Relaxed structures from a DFT study of the aqueous equilibrium [Sc(OH)2(H2O)4]⁺ ⇌ [Sc(OH)3(H2O)3] + H⁺

They can include metastable forms and fragments. Learned potentials proposed many of the starting structures.

A dissolved species (10 H, 6 O and 1 Sc atoms, charge +1, singlet), relaxed in B3LYP-D4 in a continuum of water:
17
pbc="F F F"
Sc 0.445 0.252 -0.334
O 2.245 0.773 0.21
O -0.579 2.148 0.211
O 0.443 0.744 -2.223
O -1.593 -0.7 -0.605
O -0.053 -0.225 1.825
O 1.088 -1.861 -0.578
H -2.178 -0.904 0.143
H 0.423 -2.568 -0.608
H -1.029 2.219 1.068
H -0.286 0.739 -2.858
H 0.679 -0.5 2.4
H 2.706 0.618 1.045
H -2.167 -0.339 -1.299
H -0.81 -0.777 2.079
H -1.157 2.581 -0.437
H 1.821 -2.201 -0.04

A dissolved species (12 H, 7 O and 1 Sc atoms, charge +1, singlet), relaxed in B3LYP-D4 in a continuum of water:
20
pbc="F F F"
Sc 0.163 0.07 0.489
O 1.66 1.043 1.392
O 1.927 -1.269 -0.024
O -0.48 -0.931 2.071
O 0.424 0.673 -1.689
O -2.138 0.318 0.078
O -0.453 2.27 0.604
O -0.532 -1.911 -0.66
H 1.749 -1.93 -0.712
H -2.401 0.79 -0.728
H 2.412 0.526 1.711
H 0.529 -0.007 -2.374
H -0.969 -2.552 -0.077
H 0.322 2.85 0.677
H 0.004 -0.832 2.903
H 2.785 -0.868 -0.234
H -0.159 1.347 -2.07
H -1.062 2.701 -0.017
H -2.627 -0.519 0.052
H -1.154 -1.77 -1.392

A dissolved species (8 H, 5 O and 1 Sc atoms, charge +1, singlet), relaxed in B3LYP-D4 in a continuum of water:
14
pbc="F F F"
Sc 0.278 0.224 -0.132
O 1.784 -1.321 0.31
O 0.6 0.209 -2.03
O 1.132 1.557 0.968
O -1.573 1.407 -0.317
O -1.081 -1.242 0.759
H 1.776 -2.169 -0.164
H 2.009 -1.53 1.232
H 0.852 0.909 -2.647
H 1.417 2.456 0.753
H -2.278 1.113 -0.918
H -2.019 1.735 0.482
H -2.05 -1.188 0.743
H -0.845 -2.162 0.961

A dissolved species (10 H, 6 O and 1 Sc atoms, charge +1, singlet), relaxed in B3LYP-D4 in a continuum of water:
17
pbc="F F F"
Sc 0.378 -0.176 -0.455
O -1.81 -0.283 0.123
O 0.45 0.919 1.529
O 2.329 -0.139 -0.529
O 0.006 1.892 -1.181
O -0.062 -0.915 -2.207
O 0.418 -2.085 0.682
H -2.473 -0.181 -0.579
H -2.177 0.164 0.902
H -0.33 1.026 2.097
H 1.189 0.72 2.127
H 2.959 0.115 0.159
H -0.617 2.022 -1.914
H -0.175 2.601 -0.543
H -0.922 -1.025 -2.633
H 1.195 -2.297 1.223
H -0.357 -2.358 1.2

A dissolved species (12 H, 7 O and 1 Sc atoms, charge +1, singlet), relaxed in B3LYP-D4 in a continuum of water:
20
pbc="F F F"
Sc 0.31 0.091 -0.276
O 2.275 -1.169 -0.183
O 0.445 -0.671 -2.103
O 1.659 1.47 0.235
O -1.96 -0.403 -0.562
O -0.611 1.903 -1.361
O -0.771 1.143 1.487
O -0.079 -1.67 1.095
H -0.16 1.668 2.028
H 2.552 1.397 -0.129
H 2.761 -1.149 0.656
H -0.254 -0.476 -2.742
H -0.899 -1.685 1.614
H -2.586 -0.252 0.164
H -0.51 2.751 -0.902
H 2.198 -2.108 -0.416
H -1.561 1.812 -1.539
H -1.291 0.618 2.116
H 0.624 -1.966 1.696
H -2.142 -1.302 -0.878

A dissolved species (10 H, 6 O and 1 Sc atoms, charge +1, singlet), relaxed in B3LYP-D4 in a continuum of water:
17
pbc="F F F"
Sc 0.376 -0.174 -0.454
O -1.813 -0.277 0.125
O 0.439 0.918 1.533
O 2.327 -0.129 -0.528
O 0.001 1.894 -1.178
O -0.06 -0.915 -2.206
O 0.417 -2.082 0.684
H -2.47 -0.212 -0.586
H -2.184 0.214 0.875
H -0.324 0.958 2.13
H 1.212 0.768 2.1
H 2.96 0.073 0.174
H -0.607 2.024 -1.924
H -0.205 2.593 -0.536
H -0.919 -1.011 -2.638
H 1.201 -2.295 1.216
H -0.352 -2.347 1.213

A dissolved species with 12 outer waters (34 H, 18 O and 1 Sc atoms, charge +1, singlet), relaxed in B3LYP-D4 in a continuum of water:
53
pbc="F F F"
Sc 0.517 -0.153 -0.168
O -1.661 -0.711 0.139
O 0.037 1.011 1.666
O 2.384 0.542 -0.176
O -0.174 1.597 -1.254
O 0.535 -1.361 -1.755
O 1.074 -1.812 1.163
H -2.211 -0.996 -0.637
H -2.204 -0.092 0.68
H -0.885 1.135 1.973
H 0.658 1.145 2.423
H 2.58 1.394 0.256
H -1.132 1.713 -1.496
H 0.15 2.468 -0.901
H 0.041 -2.203 -1.727
H 1.66 -1.66 1.943
H 0.354 -2.434 1.416
O -2.733 1.886 -2.024
H -3.337 1.499 -1.371
H -2.737 1.25 -2.78
O -1.184 -3.74 -1.554
H -1.189 -3.765 -0.577
H -1.906 -3.111 -1.77
O 0.823 3.894 -0.249
H 0.171 4.382 0.277
H 1.515 3.612 0.396
O -3.048 -1.685 -1.957
H -4.004 -1.809 -1.854
H -2.928 -1.12 -2.762
O -1.24 -3.212 1.274
H -1.776 -3.531 2.015
H -1.607 -2.334 1.022
O 2.013 1.328 3.478
H 1.906 1.561 4.411
H 2.418 0.423 3.454
O 2.953 -1.167 3.023
H 3.629 -1.095 2.292
H 3.311 -1.79 3.674
O -2.716 1.119 1.89
H -3.144 1.936 1.589
H -3.246 0.814 2.643
O -2.477 0.002 -3.995
H -1.498 -0.123 -4.153
H -2.906 -0.009 -4.864
O 0.168 -0.33 -4.143
H 0.341 -0.75 -3.24
H 0.47 -0.98 -4.793
O 2.804 2.936 1.394
H 2.603 2.456 2.23
H 3.632 3.414 1.547
O 4.385 -0.889 0.784
H 3.649 -0.343 0.362
H 5.163 -0.311 0.79

A dissolved species with 12 outer waters (34 H, 18 O and 1 Sc atoms, charge +1, singlet), relaxed in B3LYP-D4 in a continuum of water:
53
pbc="F F F"
Sc 0.96 -0.489 -0.381
O -0.784 -0.764 1.053
O 1.688 0.7 1.398
O 2.636 0.275 -1.233
O -0.258 1.114 -1.187
O 0.276 -1.762 -1.722
O 1.979 -2.172 0.617
H -1.652 -1.02 0.635
H -0.945 0.06 1.566
H 1 1.053 2.002
H 2.385 0.259 1.931
H 2.753 0.12 -2.182
H -1.197 0.912 -1.431
H -0.243 1.987 -0.711
H -0.189 -1.481 -2.535
H 2.671 -1.877 1.259
H 1.349 -2.74 1.125
O -5.193 -2.268 1.332
H -4.962 -2.57 2.224
H -5.732 -2.987 0.965
O 2.697 2.945 -0.651
H 2.684 1.983 -0.906
H 2.895 3.421 -1.471
O 3.784 -0.875 2.174
H 4.339 -1.136 2.923
H 4.389 -0.538 1.459
O -0.129 -3.347 1.868
H -0.139 -3.662 2.784
H -0.485 -2.432 1.885
O -1.261 -3.734 -0.758
H -0.649 -3.043 -1.144
H -0.924 -3.854 0.151
O -2.713 0.312 -1.966
H -2.946 -0.412 -1.327
H -3.491 0.885 -2.035
O -0.92 5.73 -0.779
H -1.768 5.605 -1.234
H -1.109 6.387 -0.09
O 0.114 3.367 0.206
H -0.251 4.216 -0.137
H 1.07 3.339 -0.051
O 5.008 0.039 -0.032
H 4.137 0.151 -0.514
H 5.376 0.932 0.038
O -0.68 1.733 2.253
H -0.995 2.168 3.059
H -0.499 2.448 1.594
O -2.977 -1.683 -0.19
H -2.506 -2.522 -0.43
H -3.763 -1.932 0.351
O -1.232 -0.849 -3.983
H -1.727 -1.567 -4.405
H -1.873 -0.426 -3.367

A dissolved species with 12 outer waters (36 H, 19 O and 1 Sc atoms, charge +1, singlet), relaxed in B3LYP-D4 in a continuum of water:
56
pbc="F F F"
Sc 0.003 0.19 -0.285
O 1.543 1.154 0.683
O 1.613 -1.362 -0.272
O -0.822 -0.43 1.457
O 0.688 0.473 -2.374
O -2.098 0.413 -1.157
O -0.474 2.401 -0.418
O -0.855 -1.952 -1.193
H 1.559 -2.15 -0.849
H -2.507 1.307 -1.183
H 2.098 0.615 1.271
H 1.247 -0.187 -2.875
H -1.397 -2.355 -0.471
H -0.019 2.984 0.232
H -0.158 -0.635 2.151
H 2.563 -1.094 -0.274
H 0.116 0.913 -3.021
H -1.387 2.747 -0.52
H -2.828 -0.17 -0.835
H -1.488 -1.743 -1.898
O 4.226 -0.56 -0.258
H 4.918 -1.02 -0.756
H 4.117 0.338 -0.667
O 1.06 3.561 1.552
H 1.379 2.632 1.327
H 1.748 4.156 1.218
O 1.092 -1.021 3.442
H 1.109 -1.969 3.643
H 1.982 -0.826 3.07
O -3.142 2.92 -0.752
H -3.681 3.39 -1.405
H -3.765 2.521 -0.084
O -4.525 1.554 1.113
H -3.761 1.519 1.744
H -4.535 0.661 0.709
O 3.575 -0.356 2.404
H 3.951 -0.463 1.501
H 4.067 0.374 2.808
O 3.433 1.905 -1.041
H 3.05 1.876 -1.93
H 2.669 1.686 -0.428
O -4.208 -0.989 -0.103
H -4.818 -1.465 -0.687
H -3.685 -1.679 0.375
O -2.305 -2.511 1.036
H -2.225 -3.21 1.701
H -1.734 -1.73 1.34
O 2.226 -1.318 -3.616
H 2.054 -1.397 -4.567
H 1.928 -2.171 -3.225
O 1.218 -3.408 -2.147
H 0.301 -3.142 -1.905
H 1.276 -4.368 -2.037
O -2.274 1.467 2.66
H -2.391 1.172 3.574
H -1.725 0.753 2.221

A dissolved species with 12 outer waters (36 H, 19 O and 1 Sc atoms, charge +1, singlet), relaxed in B3LYP-D4 in a continuum of water:
56
pbc="F F F"
Sc 0.526 -0.145 0.321
O 2.137 0.315 1.544
O 1.85 -1.967 0.171
O -0.577 -0.853 1.878
O 1.451 0.468 -1.579
O -1.512 0.654 -0.349
O 0.359 2.138 0.675
O -0.49 -1.797 -1.065
H 1.832 -2.552 -0.614
H -1.611 1.129 -1.204
H 2.965 -0.18 1.432
H 1.442 -0.097 -2.399
H -1.171 -2.244 -0.5
H 1.079 2.521 1.231
H -0.049 -0.986 2.686
H 2.788 -1.91 0.462
H 1.295 1.396 -1.865
H -0.493 2.425 1.101
H -2.337 0.137 -0.223
H -0.966 -1.403 -1.834
O 1.31 -1.054 -3.799
H 0.329 -0.982 -3.84
H 1.463 -1.948 -3.427
O -2.138 -2.79 0.853
H -1.571 -2.158 1.375
H -2.938 -2.259 0.668
O 0.649 3.067 -1.874
H 1.159 3.879 -2.006
H 0.532 2.953 -0.899
O -2.744 0.429 2.642
H -1.902 -0.077 2.406
H -2.959 0.189 3.556
O 4.377 -1.514 1.113
H 5.098 -1.441 0.468
H 4.715 -2.1 1.809
O 2.565 2.791 2.182
H 2.363 2.918 3.121
H 2.519 1.793 2.028
O -3.876 -0.62 0.406
H -3.706 -0.213 1.29
H -4.75 -0.309 0.124
O -1.639 1.95 -2.79
H -0.842 2.504 -2.608
H -2.369 2.563 -2.963
O 1.38 -3.372 -2.193
H 1.259 -4.328 -2.301
H 0.518 -3.014 -1.87
O -1.417 -0.706 -3.423
H -1.574 0.261 -3.314
H -2.15 -1.043 -3.959
O 1.48 -0.644 3.973
H 1.761 -0.229 3.11
H 1.223 0.1 4.537
O -1.857 2.932 2.008
H -2.262 2.071 2.285
H -2.523 3.355 1.446
